Relaxed structures: C2/m Ga4GeO8(001) on Pnnm FeSe2(101)

4 cells of Ga4GeO8(001) on 2 of FeSe2(101), with [010] along [010]; the film is strained by −2.2% and −4.5% in the plane and +2.6% along its normal. The learned potential PET-MAD placed the film on the substrate, for up to three pairs of terminations. DFT then relaxed up to 6 Å on each side of the interface, with the rest of the substrate held and the rest of the film rigid, and the same atoms of each slab alone.

The interface (32 Fe, 48 Ga, 12 Ge, 96 O and 64 Se atoms), relaxed in r2SCAN+rVV10:
252
Lattice="5.745 0 0 0 11.9186 0 0 0 60.48" pbc="T T F"
Se 2.106 2.134 7.297
Se 0.755 5.115 7.295
Se 2.106 8.094 7.297
Se 0.755 11.074 7.295
Fe 2.791 0.012 8.021
Fe 0.078 2.991 8.02
Fe 2.791 5.971 8.021
Fe 0.078 8.95 8.02
Se 4.98 0.79 8.396
Se 3.631 3.77 8.394
Se 4.98 6.749 8.396
Se 3.631 9.729 8.394
Se 2.111 0.094 10.145
Se 0.758 3.074 10.145
Se 2.111 6.053 10.145
Se 0.758 9.033 10.145
Fe 0.002 0.926 10.706
Fe 2.87 3.907 10.706
Fe 0.002 6.885 10.706
Fe 2.87 9.866 10.706
Se 3.629 1.742 11.319
Se 4.986 4.72 11.32
Se 3.629 7.701 11.319
Se 4.986 10.68 11.32
Se 0.75 0.949 12.954
Se 2.122 3.929 12.954
Se 0.75 6.908 12.954
Se 2.122 9.888 12.954
Fe 2.873 1.764 13.564
Fe 0 4.744 13.564
Fe 2.873 7.723 13.564
Fe 0 10.703 13.564
Se 4.995 2.579 14.174
Se 3.623 5.559 14.174
Se 4.995 8.539 14.174
Se 3.623 11.518 14.174
Se 2.122 1.788 15.813
Se 0.75 4.768 15.813
Se 2.122 7.747 15.813
Se 0.75 10.727 15.813
Fe 0 2.603 16.423
Fe 2.873 5.583 16.423
Fe 0 8.562 16.423
Fe 2.873 11.542 16.423
Se 4.995 0.439 17.034
Se 3.623 3.418 17.034
Se 4.995 6.398 17.034
Se 3.623 9.377 17.034
Se 0.75 2.627 18.672
Se 2.122 5.607 18.672
Se 0.75 8.586 18.672
Se 2.122 11.566 18.672
Fe 0 0.463 19.282
Fe 2.873 3.442 19.282
Fe 0 6.422 19.282
Fe 2.873 9.402 19.282
Se 3.623 1.278 19.892
Se 4.995 4.257 19.892
Se 3.623 7.237 19.892
Se 4.995 10.216 19.892
Se 0.75 0.487 21.531
Se 2.122 3.466 21.531
Se 0.75 6.446 21.531
Se 2.122 9.425 21.531
Fe 2.873 1.302 22.141
Fe 0 4.281 22.141
Fe 2.873 7.261 22.141
Fe 0 10.241 22.141
Se 4.995 2.117 22.752
Se 3.623 5.096 22.752
Se 4.995 8.076 22.752
Se 3.623 11.056 22.752
Se 2.122 1.315 24.38
Se 0.755 4.305 24.395
Se 2.119 7.279 24.387
Se 0.76 10.263 24.399
Fe 0.006 2.127 24.99
Fe 2.88 5.112 25.002
Fe 0.003 8.087 24.989
Fe 2.891 11.077 25.006
Se 3.635 2.966 25.547
Se 5.008 5.95 25.616
Se 3.631 8.93 25.566
Se 5.021 11.903 25.624
Se 0.791 2.174 27.27
Se 2.099 5.169 27.299
Se 0.744 8.152 27.29
Se 2.143 11.118 27.283
Fe 2.935 2.992 27.686
Fe 2.925 8.95 27.705
Fe 0.022 11.902 27.844
Fe 5.686 5.955 27.853
Se 4.98 3.824 28.287
Se 4.972 9.785 28.341
Se 3.679 0.907 28.392
Se 3.604 6.861 28.355
O 0.319 5.896 29.919
O 0.719 11.792 29.884
O 3.434 4.918 30.57
O 3.172 10.895 30.616
O 2.475 8.553 30.728
Ga 5.319 4.222 30.793
O 1.11 3.01 30.891
Ga 2.794 6.645 30.888
Ga 1.332 10.23 30.884
Ga 3.808 0.706 30.988
O 4.209 2.579 31.069
O 5.614 8.995 31.114
Ga 0.89 1.196 31.185
Ga 0.002 7.162 31.241
Ga 3.902 9.471 31.54
Ga 2.729 3.534 31.573
O 5.266 0.435 32.114
O 2.421 0.947 32.208
O 1.424 6.523 32.158
O 4.16 6.926 32.165
O 5.472 4.641 32.855
O 1.205 10.549 32.907
O 2.676 4.456 33.182
O 3.95 10.384 33.184
Ge 1.219 5.543 33.705
Ge 4.11 5.631 33.701
Ge 5.429 11.458 33.711
Ge 2.537 11.576 33.722
O 1.072 0.729 34.283
O 4.002 0.714 34.28
O 2.661 6.683 34.291
O 5.56 6.714 34.265
O 1.17 4.823 35.399
O 4.077 4.871 35.411
O 2.577 10.838 35.428
O 5.475 10.757 35.401
Ga 1.171 1.506 35.922
Ga 4.043 1.506 35.922
Ga 2.607 7.465 35.922
Ga 5.479 7.465 35.922
O 2.607 2.57 36.095
O 5.479 2.57 36.095
O 1.171 8.529 36.095
O 4.043 8.529 36.095
Ga 2.606 4.409 36.585
Ga 5.478 4.409 36.585
Ga 1.169 10.368 36.585
Ga 4.042 10.368 36.585
O 1.17 0.346 37.377
O 4.043 0.346 37.377
O 2.607 6.305 37.377
O 5.479 6.305 37.377
O 1.169 4.181 37.954
O 4.041 4.181 37.954
O 2.605 10.14 37.954
O 5.478 10.14 37.954
Ga 2.607 0.118 38.745
Ga 5.479 0.118 38.745
Ga 1.17 6.078 38.745
Ga 4.043 6.078 38.745
O 2.607 1.958 39.235
O 5.48 1.958 39.235
O 1.171 7.917 39.235
O 4.043 7.917 39.235
Ga 1.171 3.022 39.409
Ga 4.043 3.022 39.409
Ga 2.607 8.981 39.409
Ga 5.479 8.981 39.409
O 2.607 5.578 39.883
O 5.479 5.578 39.883
O 1.17 11.537 39.883
O 4.043 11.537 39.883
O 1.172 3.758 41.105
O 4.045 3.758 41.105
O 2.609 9.718 41.105
O 5.481 9.718 41.105
Ge 2.609 4.912 41.609
Ge 5.481 4.912 41.609
Ge 1.172 10.872 41.609
Ge 4.045 10.872 41.609
O 2.609 0.107 42.112
O 5.481 0.107 42.112
O 1.172 6.066 42.112
O 4.045 6.066 42.112
O 2.605 4.241 43.331
O 5.478 4.241 43.331
O 1.169 10.2 43.331
O 4.042 10.2 43.331
Ga 2.607 0.841 43.809
Ga 5.479 0.841 43.809
Ga 1.171 6.801 43.809
Ga 4.043 6.801 43.809
O 1.171 1.905 43.982
O 4.043 1.905 43.982
O 2.607 7.865 43.982
O 5.479 7.865 43.982
Ga 1.169 3.745 44.471
Ga 4.042 3.745 44.471
Ga 2.606 9.704 44.471
Ga 5.478 9.704 44.471
O 1.17 5.641 45.263
O 4.043 5.641 45.263
O 2.607 11.6 45.263
O 5.479 11.6 45.263
O 2.605 3.516 45.841
O 5.478 3.516 45.841
O 1.169 9.476 45.841
O 4.041 9.476 45.841
Ga 2.607 5.413 46.632
Ga 5.479 5.413 46.632
Ga 1.17 11.373 46.632
Ga 4.043 11.373 46.632
O 1.171 1.293 47.122
O 4.043 1.293 47.122
O 2.607 7.252 47.122
O 5.48 7.252 47.122
Ga 2.607 2.357 47.296
Ga 5.479 2.357 47.296
Ga 1.171 8.317 47.296
Ga 4.043 8.317 47.296
O 1.17 4.913 47.77
O 4.043 4.913 47.77
O 2.607 10.873 47.77
O 5.479 10.873 47.77
O 2.607 3.135 48.919
O 5.479 3.135 48.919
O 1.17 9.094 48.919
O 4.043 9.094 48.919
Ge 1.171 4.21 49.502
Ge 4.043 4.21 49.502
Ge 2.607 10.169 49.502
Ge 5.479 10.169 49.502
O 2.607 5.242 50.258
O 5.479 5.242 50.258
O 1.171 11.201 50.258
O 4.043 11.201 50.258
O 1.171 2.992 50.953
O 4.044 2.992 50.953
O 2.607 8.951 50.953
O 5.48 8.951 50.953
Ga 2.607 2.841 52.068
Ga 5.479 2.841 52.068
Ga 1.171 8.8 52.068
Ga 4.043 8.8 52.068
Ga 2.607 5.79 52.15
Ga 5.48 5.79 52.15
Ga 1.171 11.75 52.15
Ga 4.044 11.75 52.15
O 2.607 0.977 52.421
O 5.48 0.977 52.421
O 1.171 6.937 52.421
O 4.043 6.937 52.421
O 2.606 4.291 53.112
O 5.479 4.291 53.112
O 1.17 10.25 53.112
O 4.043 10.25 53.112

The strained slab of C2/m Ga4GeO8(001) alone (48 Ga, 12 Ge and 96 O atoms), relaxed in r2SCAN+rVV10:
156
Lattice="5.745 0 0 0 11.9186 0 0 0 38.4" pbc="T T F"
O 2.668 5.494 7.696
O 5.54 5.494 7.696
O 1.232 11.453 7.696
O 4.104 11.453 7.696
O 1.232 2.833 8.379
O 4.104 2.833 8.379
O 2.668 8.792 8.379
O 5.541 8.792 8.379
Ga 2.668 3.983 8.638
Ga 5.541 3.982 8.638
Ga 1.232 9.942 8.638
Ga 4.104 9.942 8.638
Ga 1.232 0.981 8.752
Ga 4.104 0.981 8.752
Ga 2.668 6.94 8.752
Ga 5.541 6.94 8.752
O 2.668 0.824 9.871
O 5.541 0.824 9.871
O 1.232 6.784 9.871
O 4.105 6.784 9.871
O 2.668 4.522 10.526
O 5.541 4.523 10.525
O 1.232 10.482 10.525
O 4.105 10.482 10.525
Ge 1.232 5.528 11.3
Ge 4.105 5.528 11.3
Ge 2.669 11.487 11.3
Ge 5.541 11.487 11.3
O 1.233 0.632 11.918
O 4.105 0.632 11.918
O 2.669 6.591 11.918
O 5.541 6.591 11.918
O 1.233 4.736 12.979
O 4.105 4.734 12.979
O 2.669 10.695 12.979
O 5.541 10.695 12.979
Ga 1.234 1.448 13.519
Ga 4.106 1.448 13.519
Ga 2.67 7.408 13.519
Ga 5.543 7.408 13.519
O 2.67 2.512 13.693
O 5.543 2.512 13.693
O 1.234 8.472 13.693
O 4.106 8.472 13.693
Ga 2.669 4.352 14.182
Ga 5.541 4.352 14.182
Ga 1.232 10.311 14.182
Ga 4.105 10.311 14.182
O 1.234 0.288 14.974
O 4.106 0.288 14.974
O 2.67 6.248 14.974
O 5.542 6.248 14.974
O 1.232 4.123 15.552
O 4.104 4.123 15.552
O 2.668 10.083 15.552
O 5.541 10.083 15.552
Ga 2.67 0.061 16.342
Ga 5.542 0.061 16.342
Ga 1.233 6.02 16.342
Ga 4.106 6.02 16.342
O 2.67 1.9 16.833
O 5.543 1.9 16.833
O 1.234 7.859 16.833
O 4.106 7.859 16.833
Ga 1.234 2.964 17.007
Ga 4.106 2.964 17.007
Ga 2.67 8.924 17.007
Ga 5.543 8.924 17.007
O 2.67 5.52 17.481
O 5.542 5.52 17.481
O 1.233 11.48 17.481
O 4.106 11.48 17.481
O 1.236 3.701 18.703
O 4.108 3.701 18.703
O 2.672 9.66 18.703
O 5.544 9.66 18.703
Ge 2.672 4.855 19.206
Ge 5.544 4.855 19.206
Ge 1.235 10.814 19.206
Ge 4.108 10.814 19.206
O 2.672 0.049 19.71
O 5.544 0.049 19.71
O 1.236 6.008 19.71
O 4.108 6.008 19.71
O 2.668 4.184 20.929
O 5.541 4.184 20.929
O 1.232 10.143 20.929
O 4.105 10.143 20.929
Ga 2.67 0.784 21.406
Ga 5.543 0.784 21.406
Ga 1.234 6.743 21.406
Ga 4.106 6.743 21.406
O 1.234 1.848 21.58
O 4.106 1.848 21.58
O 2.67 7.807 21.58
O 5.543 7.807 21.58
Ga 1.232 3.687 22.069
Ga 4.105 3.687 22.069
Ga 2.669 9.647 22.069
Ga 5.541 9.647 22.069
O 1.234 5.583 22.861
O 4.106 5.583 22.861
O 2.67 11.542 22.861
O 5.542 11.542 22.861
O 2.668 3.459 23.438
O 5.541 3.459 23.438
O 1.232 9.418 23.438
O 4.104 9.418 23.438
Ga 2.67 5.356 24.229
Ga 5.542 5.356 24.229
Ga 1.233 11.315 24.229
Ga 4.106 11.315 24.229
O 1.234 1.236 24.72
O 4.106 1.236 24.72
O 2.67 7.195 24.72
O 5.543 7.195 24.72
Ga 2.67 2.3 24.894
Ga 5.543 2.3 24.894
Ga 1.234 8.259 24.894
Ga 4.106 8.259 24.894
O 1.233 4.856 25.367
O 4.106 4.856 25.367
O 2.67 10.815 25.367
O 5.542 10.815 25.367
O 2.67 3.077 26.516
O 5.542 3.077 26.516
O 1.234 9.037 26.516
O 4.106 9.037 26.516
Ge 1.234 4.153 27.099
Ge 4.106 4.153 27.099
Ge 2.67 10.112 27.099
Ge 5.543 10.112 27.099
O 2.67 5.185 27.856
O 5.542 5.185 27.856
O 1.234 11.144 27.856
O 4.106 11.144 27.856
O 1.234 2.935 28.551
O 4.107 2.935 28.551
O 2.671 8.894 28.551
O 5.543 8.894 28.551
Ga 2.67 2.783 29.666
Ga 5.542 2.783 29.666
Ga 2.671 5.733 29.748
Ga 5.543 5.733 29.748
Ga 1.234 8.743 29.666
Ga 4.106 8.743 29.666
Ga 1.234 11.692 29.748
Ga 4.107 11.692 29.748
O 2.67 0.92 30.019
O 5.543 0.92 30.019
O 1.234 6.879 30.019
O 4.107 6.879 30.019
O 2.67 4.233 30.71
O 5.542 4.233 30.71
O 1.233 10.193 30.71
O 4.106 10.193 30.71
